Relaxed structures from a DFT study of interstitial F in amorphous In-Zn oxide (In:Zn = 1:2)

They can include metastable forms and reference structures, such as a clean host or a free molecule. Learned potentials proposed many of the starting structures, and made any amorphous part.

A periodic cell (FIn24O84Zn48, charge -1), relaxed in r2SCAN:
157
Lattice="12.5277 0 0 0 12.5277 0 0 0 12.5277" pbc="T T T"
Zn 10.287 2.452 0.153
In 5.267 1.031 0.25
O 1.922 6.658 0.337
O 10.801 11.796 0.273
O 6.601 8.493 0.421
O 5.561 3.226 0.518
O 9.167 6.605 0.547
Zn 4.637 7.739 0.469
O 1.333 12.362 0.73
O 7.362 1.11 0.792
O 11.49 9.072 0.938
O 9.07 3.804 1.029
In 2.805 2.797 1.206
O 8 10.876 1.165
Zn 12.154 0.249 1.424
Zn 5.135 5.055 1.394
O 11.081 1.794 1.822
In 7.234 3.111 1.804
In 0.953 9.522 1.751
O 12.521 5.216 1.92
O 3.002 10.351 1.928
Zn 10.409 10.536 1.877
O 3.952 1.128 2.013
Zn 12.286 3.323 2.1
Zn 7.637 9.105 2.097
Zn 8.799 5.607 2.182
O 3.5 4.489 2.269
O 6.833 5.305 2.347
O 4.218 7.309 2.315
Zn 2.511 12.271 2.269
In 2.165 6.22 2.375
In 7.866 0.047 2.526
O 1.287 2.19 2.45
O 12.257 11.033 2.627
O 1.768 8.21 3.145
O 9.355 9.398 3.065
Zn 3.676 8.984 3.224
O 8.354 2.106 3.334
O 6.047 12.181 3.273
Zn 5.771 6.686 3.403
O 9.698 12.212 3.397
O 6.664 8.361 3.551
O 5.836 3.005 3.7
O 9.832 5.889 3.734
Zn 10.204 7.9 3.843
In 4.753 1.222 3.931
In 10.357 1.709 3.973
In 11.996 5.468 4.04
Zn 4.178 4.131 4.081
O 11.86 3.258 4.15
O 1.902 12.474 4.167
O 1.619 5.406 4.256
In 1.134 1.965 4.528
O 11.907 7.525 4.526
Zn 9.264 10.738 4.577
In 12.46 11.337 4.629
Zn 5.811 10.93 4.688
O 3.282 2.576 4.922
O 4.301 9.706 4.92
In 7.56 3.069 5.032
O 4.577 5.866 4.951
Zn 1.028 8.318 4.98
Zn 7.487 8.664 5.217
O 11.77 0.667 5.269
O 7.474 5.084 5.546
O 4.66 12.431 5.536
O 9.218 7.955 5.624
O 1.207 10.112 5.623
O 7.56 10.669 5.572
In 2.902 11.323 5.718
O 9.579 2.763 5.83
Zn 2.615 5.803 5.823
O 10.75 10.552 5.806
In 9.329 5.887 5.961
O 11.311 5.285 6.134
Zn 11.473 3.364 6.429
O 0.827 2.672 6.52
In 5.899 6.032 6.538
O 6.84 1.949 6.565
O 1.572 7.281 6.598
O 6.446 8.042 6.742
Zn 4.738 8.96 6.787
Zn 10.227 8.996 6.883
Zn 10.985 12.178 6.916
In 2.884 2.671 7.014
Zn 5.437 0.691 7.079
Zn 12.386 6.559 7.14
O 2.285 0.459 7.303
O 2.977 4.758 7.425
O 3.377 10.13 7.482
Zn 9.159 2.037 7.648
In 7.855 11.287 7.613
O 9.366 0.121 7.771
Zn 6.292 3.112 8.046
O 8.909 6.353 8.045
Zn 2.383 8.285 8.016
O 4.57 2.142 8.114
O 11.489 8.162 8.098
O 0.001 11.725 8.11
O 4.198 7.512 8.204
O 8.808 9.558 8.232
O 6.045 11.872 8.238
In 0.479 1.349 8.298
O 11.167 2.446 8.278
O 6.057 5.018 8.29
Zn 7.71 7.903 8.345
In 2.124 11.292 8.653
O 12.241 5.351 8.757
Zn 12.113 9.879 8.844
Zn 1.55 4.862 8.928
Zn 4.155 5.579 8.897
O 8.012 2.915 9.003
Zn 8.064 4.96 9.22
O 1.795 2.851 9.281
O 1.423 9.329 9.36
In 10.77 6.79 9.581
Zn 11.198 3.786 9.665
O 6.666 7.712 9.928
Zn 4.825 8.212 9.942
O 2.404 6.294 9.988
Zn 5.182 12.036 9.96
In 3.79 2.167 10.052
Zn 9.282 9.894 10.144
F 5.559 10.099 10.129
O 3.191 12.345 10.066
O 9.855 5.029 10.2
O 4.228 4.176 10.31
O 11.083 10.695 10.283
Zn 7.774 1.631 10.447
O 0.324 0.885 10.514
Zn 11.069 0.127 10.714
O 5.875 1.264 10.675
O 9.507 8.081 10.823
O 8.06 11.219 10.848
Zn 0.789 2.725 11.127
O 7.462 5.124 11.145
In 1.616 7.936 11.146
O 9.524 1.278 11.251
O 12.129 6.937 11.322
Zn 5.772 4.383 11.395
O 3.742 8.645 11.518
Zn 1.966 0.184 11.553
Zn 3.052 5.346 11.642
In 7.661 7.181 11.631
O 11.629 3.568 11.657
O 3.293 1.661 12
Zn 9.273 4.831 11.979
Zn 11.94 10.32 11.967
In 6.615 10.386 12.064
O 1.307 9.788 12.18
O 1.755 3.955 12.271
O 4.847 5.966 12.264
O 4.907 11.517 12.295
Zn 8.897 12.212 12.331
Zn 0.244 5.372 12.475
Zn 10.688 7.661 12.492
Zn 3.327 10.338 12.489

A periodic cell (FIn24O84Zn48, charge -1), relaxed in HSE06:
157
Lattice="12.5277 0 0 0 12.5277 0 0 0 12.5277" pbc="T T T"
In 5.265 1.036 0.249
Zn 10.291 2.462 0.15
O 1.917 6.646 0.349
O 10.805 11.79 0.278
O 6.615 8.502 0.407
O 5.592 3.223 0.502
O 9.156 6.615 0.535
Zn 4.663 7.722 0.478
O 1.341 12.381 0.727
O 7.347 1.107 0.808
O 11.49 9.069 0.947
O 9.052 3.805 0.994
In 2.797 2.788 1.215
O 7.991 10.885 1.185
Zn 12.154 0.243 1.42
Zn 5.135 5.018 1.396
O 11.09 1.799 1.82
In 7.243 3.103 1.798
In 0.946 9.525 1.754
O 12.519 5.212 1.937
O 2.977 10.352 1.948
Zn 10.417 10.534 1.884
O 3.957 1.139 2.018
Zn 12.298 3.317 2.125
Zn 7.649 9.106 2.1
Zn 8.799 5.599 2.167
O 3.496 4.475 2.271
O 6.831 5.291 2.346
O 4.207 7.311 2.325
Zn 2.508 12.28 2.273
In 2.173 6.217 2.376
In 7.861 0.055 2.528
O 1.301 2.192 2.473
O 12.262 11.031 2.633
O 1.74 8.199 3.129
O 9.37 9.393 3.07
Zn 3.65 8.984 3.23
O 8.371 2.119 3.319
O 6.064 12.206 3.302
Zn 5.77 6.687 3.385
O 9.681 12.223 3.4
O 6.676 8.35 3.544
O 5.848 2.989 3.694
O 9.849 5.895 3.713
In 4.755 1.228 3.93
Zn 10.216 7.895 3.855
In 10.364 1.7 3.964
In 12.002 5.466 4.045
Zn 4.191 4.117 4.077
O 11.866 3.247 4.163
O 1.899 12.478 4.178
O 1.619 5.431 4.253
In 1.143 1.953 4.538
O 11.896 7.501 4.6
Zn 9.273 10.737 4.574
In 12.464 11.341 4.625
Zn 5.8 10.941 4.694
O 3.288 2.574 4.936
O 4.298 9.704 4.923
In 7.574 3.041 5.022
O 4.593 5.846 4.958
Zn 1.03 8.308 4.979
Zn 7.475 8.661 5.22
O 11.772 0.657 5.253
O 7.517 5.05 5.519
O 4.635 12.436 5.524
O 9.208 7.949 5.62
O 1.213 10.115 5.584
O 7.559 10.66 5.564
In 2.896 11.32 5.72
O 9.579 2.711 5.818
Zn 2.622 5.808 5.826
O 10.757 10.55 5.804
In 9.341 5.892 5.943
O 11.297 5.26 6.127
Zn 11.476 3.337 6.407
O 6.798 1.965 6.54
O 0.839 2.649 6.52
In 5.958 5.996 6.492
O 1.573 7.279 6.607
O 6.421 8.008 6.724
Zn 4.705 8.928 6.783
Zn 10.215 8.992 6.881
Zn 10.995 12.172 6.914
In 2.885 2.668 7.017
Zn 5.421 0.691 7.067
Zn 12.361 6.572 7.111
O 2.286 0.46 7.321
O 2.961 4.747 7.425
O 3.356 10.139 7.472
In 7.86 11.286 7.584
Zn 9.181 2.026 7.653
O 9.363 0.108 7.757
Zn 6.283 3.103 8.042
O 8.875 6.343 8.006
Zn 2.362 8.284 8.038
O 4.554 2.133 8.128
O 11.476 8.168 8.107
O 0.011 11.736 8.118
O 6.04 5.013 8.247
O 4.178 7.54 8.239
O 8.79 9.565 8.22
O 6.065 11.875 8.213
In 0.495 1.351 8.309
O 11.184 2.44 8.275
Zn 7.696 7.897 8.328
O 12.241 5.372 8.747
In 2.132 11.296 8.658
Zn 1.548 4.875 8.923
Zn 4.156 5.588 8.869
Zn 12.124 9.884 8.86
O 8.01 2.908 8.991
Zn 8.072 4.96 9.198
O 1.792 2.855 9.293
O 1.426 9.344 9.381
Zn 11.199 3.805 9.646
In 10.802 6.797 9.597
O 6.673 7.767 9.932
Zn 5.186 12.066 9.922
O 2.392 6.3 10.003
Zn 4.825 8.246 9.957
In 3.785 2.192 10.06
Zn 9.275 9.895 10.129
O 3.192 12.34 10.07
O 9.858 5.051 10.18
F 5.525 10.144 10.165
O 4.24 4.189 10.295
O 11.079 10.694 10.29
Zn 7.778 1.629 10.442
O 0.323 0.892 10.514
Zn 11.071 0.125 10.714
O 5.876 1.26 10.68
O 9.524 8.081 10.811
O 8.054 11.193 10.878
Zn 0.781 2.736 11.127
O 7.455 5.171 11.109
In 1.628 7.933 11.172
O 9.519 1.265 11.261
O 12.138 6.942 11.333
Zn 5.777 4.408 11.395
Zn 1.967 0.209 11.548
O 3.741 8.641 11.549
O 11.624 3.576 11.641
Zn 3.049 5.34 11.638
In 7.679 7.214 11.607
O 3.306 1.677 11.999
Zn 9.25 4.858 11.957
Zn 11.937 10.313 11.973
In 6.601 10.408 12.094
O 1.302 9.775 12.197
O 1.759 3.943 12.286
O 4.833 5.949 12.284
Zn 8.903 12.195 12.336
O 4.908 11.521 12.368
Zn 0.255 5.371 12.492
Zn 10.69 7.662 12.493
Zn 3.332 10.331 12.518
